Relaxed surfaces of TaRbNb2O8 (C2/c)

Miller indices refer to the conventional cell with roughly a = 23.0 Å, b = 5.9 Å, c = 5.1 Å, beta = 103.9°. A slab's termination, or an adsorbate's site, needn't be the most stable one. Unless it was free, the lattice is the bulk crystal's, which may come from another functional.

A (100) slab (4 Nb, 16 O, 2 Rb and 2 Ta atoms), relaxed in r2SCAN+rVV10:
24
Lattice="5.1286 0 0 0 5.8922 0 0 0 27.0396" pbc="T T F"
Rb 3.853 1.731 8.237
O 1.815 2.21 9.824
O 4.463 3.663 9.843
O 2.271 5.391 10.191
O 4.804 0.497 10.276
Nb 1.322 1.035 11.005
Nb 3.864 4.791 11.007
O 2.967 0.774 12.331
O 0.411 5.05 12.324
O 0.391 2.24 12.476
O 2.956 3.589 12.462
Ta 3.846 1.911 13.52
Ta 1.282 3.916 13.52
O 2.173 2.24 14.564
O 4.737 3.589 14.578
O 4.726 0.774 14.709
O 2.153 5.05 14.716
Nb 1.242 1.035 16.034
Nb 3.829 4.791 16.033
O 2.889 0.497 16.764
O 0.293 5.391 16.849
O 0.749 2.21 17.216
O 3.23 3.663 17.197
Rb 3.84 1.731 18.802

A (51-1) slab (16 Nb, 64 O, 8 Rb and 8 Ta atoms), relaxed in r2SCAN+rVV10:
96
Lattice="7.8115 0 0 2.6811 13.467 0 0 0 28.6499" pbc="T T F"
O 0.456 1.761 7.434
O 8.362 10.186 8.462
O 5.259 8.175 8.744
O 5.86 10.664 8.684
O 5.81 0.972 8.863
Nb 7.785 1.071 8.94
O 2.611 7.338 8.937
O 7.663 7.329 9.012
O 2.448 0.049 9.098
Rb 1.683 4.761 9.188
O 2.725 12.429 9.186
Rb 5.945 4.793 9.374
Nb 7.008 8.886 9.364
Ta 4.616 11.636 9.521
Nb 4.079 1.031 9.635
O 3.685 2.741 9.557
O 3.329 10.078 9.693
Ta 9.271 10.979 9.847
Nb 3.815 8.061 9.928
O 8.073 2.362 10.145
O 7.966 12.098 10.594
O 8.514 9.386 10.758
O 4.39 6.407 10.866
O 5.908 8.843 11.15
O 5.087 11.635 11.291
O 4.177 0.767 11.46
O 7.02 5.226 11.941
O 1.939 5.613 11.892
O 2.959 8.277 11.936
O 2.309 11.012 11.99
O 0.582 0.257 12.342
Rb 6.382 2.424 12.546
Rb 2.345 2.497 12.489
Nb 7.23 12.465 12.496
Nb 3.753 6.1 12.624
Ta 9.354 9.283 12.595
O 4.316 4.485 12.904
O 7.951 7.861 12.853
O 7.43 10.462 12.917
Nb 3.821 12.162 12.876
Nb 8.241 5.833 13.022
Ta 6.093 8.993 13.022
O 5.64 12.768 13.476
O 8.454 13.199 13.469
O 5.236 7.27 13.563
O 4.663 10.02 13.662
O 0.841 4.119 13.971
O 2.402 6.552 14.197
O 9.559 9.513 14.453
O 3.308 11.946 14.678
O 7.299 6.045 14.988
O 6.725 8.795 15.087
O 3.507 2.866 15.181
O 6.322 3.297 15.174
Ta 5.868 7.072 15.628
Nb 3.72 10.232 15.628
O 4.532 5.603 15.733
O 7.645 11.58 15.746
Nb 8.141 3.903 15.774
O 4.01 8.204 15.797
Nb 8.208 9.965 16.026
Rb 2.898 0.174 16.104
Ta 2.607 6.782 16.055
Rb 6.935 0.101 16.161
Nb 4.731 3.599 16.154
O 0.886 2.341 16.307
O 1.84 5.053 16.66
O 9.002 7.788 16.714
O 4.941 10.839 16.709
O 2.211 10.452 16.758
O 5.103 1.831 17.19
O 6.874 4.43 17.358
O 6.054 7.222 17.5
O 7.571 9.657 17.783
O 3.447 6.679 17.892
O 3.995 3.967 18.056
O 1.207 0.236 18.505
Nb 8.147 8.004 18.721
Ta 2.69 5.086 18.802
Nb 5.201 1.567 19.015
O 8.632 5.987 18.957
Ta 7.346 4.429 19.129
O 8.276 13.324 19.093
Nb 4.953 7.179 19.286
Rb 6.017 11.272 19.275
O 1.425 3.636 19.464
Rb 2.467 11.304 19.462
O 6.832 2.549 19.551
O 4.299 8.736 19.638
Nb 1.496 1.527 19.71
O 9.35 8.727 19.713
O 3.47 1.626 19.787
O 6.702 7.89 19.906
O 6.101 5.401 19.966
O 3.599 5.879 20.188
O 1.012 0.837 21.216

A (100) slab (8 Nb, 32 O, 4 Rb and 4 Ta atoms), relaxed in r2SCAN+rVV10 with the first 26 atoms held:
48
Lattice="5.1286 0 0 0 5.8922 0 0 0 38.1793" pbc="T T F"
Ta 3.846 1.942 13.52
Ta 1.282 3.95 13.52
O 2.173 2.27 14.57
O 4.737 3.622 14.57
O 4.718 0.814 14.718
O 2.154 5.078 14.718
Nb 1.246 1.091 16.039
Nb 3.81 4.802 16.039
O 2.837 0.458 16.827
O 0.273 5.434 16.827
O 0.741 2.273 17.199
O 3.305 3.619 17.199
Rb 3.959 1.473 19.09
Rb 1.394 4.419 19.09
O 2.048 0.673 20.981
O 4.612 5.219 20.981
O 5.08 2.488 21.352
O 2.516 3.404 21.352
Nb 1.543 1.855 22.14
Nb 4.107 4.037 22.14
O 3.199 2.132 23.461
O 0.635 3.761 23.461
O 0.616 0.676 23.609
O 3.18 5.216 23.609
Ta 4.071 1.004 24.659
Ta 1.507 4.888 24.659
Rb 3.862 1.767 8.236
O 1.816 2.239 9.821
O 4.464 3.694 9.847
O 2.271 5.422 10.191
O 4.803 0.529 10.276
Nb 1.322 1.066 11.005
Nb 3.864 4.824 11.009
O 2.965 0.803 12.333
O 0.413 5.085 12.325
O 0.393 2.27 12.477
O 2.955 3.619 12.462
O 2.398 0.673 25.717
O 4.961 5.216 25.702
O 2.388 3.749 25.847
O 4.94 2.139 25.854
Nb 1.489 1.877 27.171
Nb 4.031 4.012 27.175
O 0.55 3.475 27.903
O 3.082 2.476 27.988
O 0.889 0.748 28.332
O 3.537 5.185 28.358
Rb 1.491 4.713 29.943
